Relaxed structures: I-43d Bi4Ge3O12(110) on F-43m InP(110)

2 cells of Bi4Ge3O12(110) on 6 of InP(110), with [001] along [1-1-1]; the film is strained by −2.6% and −2.6% in the plane and +1.8% along its normal. The learned potential PET-MAD placed the film on the substrate, for up to three pairs of terminations. DFT then relaxed up to 6 Å on each side of the interface, with the rest of the substrate held and the rest of the film rigid, and the same atoms of each slab alone.

The strained slab of I-43d Bi4Ge3O12(110) alone (40 Bi, 30 Ge and 120 O atoms), relaxed in r2SCAN+rVV10:
190
Lattice="8.3241 5.886 0 -8.3241 11.772 0 0 0 33.6" pbc="T T F"
O 3.484 9.242 7.145
O -3.509 13.172 7.418
O -1.939 3.496 7.661
Bi 2.071 7.686 7.652
O 0.198 0.457 7.893
Bi -6.835 10.471 7.947
O -3.993 10.214 8.141
Ge 4.834 8.898 8.197
Ge -4.021 11.943 8.483
O -0.507 7.279 8.726
O 3.978 7.334 8.678
Bi -1.974 5.586 8.813
O 1.299 9.229 8.839
Bi -1.993 14.289 8.866
O -5.701 11.873 9.11
O 2.026 5.852 9.33
O -6.129 8.696 9.344
Ge 7.803 6.022 9.433
O -0.158 16.021 9.358
Ge -0.292 8.809 9.519
O -1.734 9.808 9.485
O 6.183 6.59 9.674
O 4.955 9.724 9.83
O 1.626 3.031 9.939
Bi -3.774 8.981 9.876
O -2.999 12.525 9.86
O 1.769 11.81 10.004
O -0.488 13.296 10.031
O -0.618 4.717 10.183
Ge 1.163 4.653 10.277
Bi 4.218 5.894 10.267
Ge 1.27 13.433 10.303
O -2.705 15.368 10.596
O -2.634 6.702 10.65
O 0.223 0.588 10.967
Bi -1.881 2.86 11.233
O 0.174 9.117 11.197
Bi 2.252 10.157 11.212
Bi -6.091 13.184 11.179
Bi -1.637 11.584 11.337
O -3.592 10.411 11.646
O 4.563 7.564 11.699
O 1.527 5.16 11.934
O 1.388 13.966 11.981
Ge -3.101 6.018 12.193
Ge -3.076 14.772 12.222
O 3.539 3.198 12.372
O 3.495 11.966 12.357
O -2.745 4.322 12.506
O -2.684 13.097 12.521
Bi 0.195 16.023 12.528
Bi 0.136 7.164 12.552
O -6.15 11.036 12.637
O 2.089 8.117 12.782
O 1.147 2.219 12.938
O 1.115 11.04 12.89
Ge -4.62 10.376 13.132
Ge 3.615 7.437 13.205
O -2.134 6.792 13.426
O -2.134 15.621 13.426
O 3.779 5.749 13.568
O -4.545 8.692 13.568
O -1.459 2.362 13.827
Bi 2.254 4.22 13.79
O -1.459 11.191 13.827
Bi 2.254 13.049 13.79
O 7.956 5.746 14.012
O -0.368 8.689 14.012
Ge 0.053 1.548 14.117
Ge 0.053 10.377 14.117
O 0.809 6.158 14.398
O 0.809 14.987 14.398
O 4.14 8.263 14.634
O -4.184 11.206 14.634
Bi -2.574 3.802 15.027
Bi -2.574 12.631 15.027
Bi 5.749 5.271 15.058
Bi -2.575 8.214 15.058
O 4.14 3.846 15.451
O -4.184 6.789 15.451
O 0.811 1.745 15.69
O 0.811 10.574 15.69
Ge 0.05 5.962 15.969
Ge 0.05 14.791 15.969
O -0.372 4.273 16.077
O -0.372 13.102 16.077
O -1.465 6.771 16.261
Bi 2.254 8.635 16.297
Bi -6.07 11.578 16.297
O -1.466 15.6 16.261
O 3.781 10.162 16.519
O -4.543 13.105 16.519
O 6.192 8.268 16.66
O -2.132 11.211 16.66
Ge 3.678 3.026 16.929
Ge 3.678 11.855 16.929
O 1.121 6.602 17.197
O 1.12 15.431 17.197
O 2.118 3.685 17.343
O 2.118 12.514 17.343
Bi 0.165 2.758 17.559
O 5.496 5.757 17.593
O -2.829 8.7 17.593
Bi 0.165 11.587 17.559
O 3.508 7.62 17.776
O -4.816 10.563 17.776
Ge 5.239 7.457 17.885
Ge -3.085 10.4 17.885
O 1.509 9.582 18.164
O -6.815 12.525 18.164
O -3.728 6.142 18.41
O -3.728 14.971 18.41
Bi 2.318 5.704 18.821
Bi -1.839 7.172 18.799
Bi -6.005 8.647 18.821
Bi -1.839 16.001 18.799
O 0.433 4.671 19.21
O 0.433 13.5 19.21
O 5.67 8.109 19.457
O -2.654 11.052 19.457
Ge 1.074 8.929 19.734
Ge -7.25 11.872 19.734
O 7.667 6.152 19.841
O -0.657 9.095 19.841
O 1.324 7.227 20.024
O -7 10.17 20.024
Bi 4.328 10.115 20.062
Bi -3.996 13.058 20.062
O -2.045 5.159 20.278
O -2.045 13.988 20.278
O 5.293 5.128 20.428
O -3.031 8.071 20.428
Ge -0.486 4.498 20.692
Ge -0.486 13.327 20.692
O 2.068 9.71 20.938
O -6.255 12.653 20.938
O -0.378 2.818 21.109
O -0.378 11.647 21.109
O 2.726 5.425 21.309
Bi 6.431 7.18 21.328
O -5.598 8.368 21.309
Bi -1.893 10.123 21.328
O 3.776 2.846 21.446
O 3.776 11.675 21.446
Ge 4.184 4.516 21.631
Ge -4.14 7.459 21.631
O 4.922 9.033 21.93
O -3.402 11.976 21.93
O -0.09 5.356 22.193
O -0.09 14.185 22.193
Bi 1.581 6.899 22.466
Bi -6.744 9.842 22.466
Bi 1.639 2.338 22.622
Bi 1.639 11.167 22.622
O 0.18 0.749 22.882
O 0.18 9.578 22.882
O 4.83 4.672 23.271
O -3.494 7.615 23.271
Ge 4.291 9.044 23.586
Ge -4.034 11.987 23.586
Bi -1.703 5.616 23.817
O 3.553 7.449 23.829
O -4.771 10.392 23.829
Bi -1.703 14.445 23.817
O 3.016 10.162 23.878
O -5.308 13.105 23.878
O 2.021 5.324 23.977
O -0.315 7.27 23.996
O 2.021 14.153 23.977
O -0.315 16.099 23.996
Ge 7.896 5.998 24.409
Ge -0.428 8.941 24.409
O 6.296 6.809 24.59
O 5.666 9.471 24.604
O -2.027 9.752 24.59
O -2.658 12.414 24.604
O 0.476 3.052 24.731
O 0.476 11.881 24.731
Bi 3.964 5.686 24.999
Bi -4.36 8.629 24.999
Ge 1.048 4.636 25.342
Ge 1.048 13.465 25.342
O -0.597 5.216 25.61
O -0.597 14.045 25.61
O 0.142 0.642 25.953
Bi -1.169 2.401 25.958
O 0.142 9.471 25.953
Bi -1.169 11.23 25.958
O 2.335 4.751 26.46
O 2.335 13.58 26.46
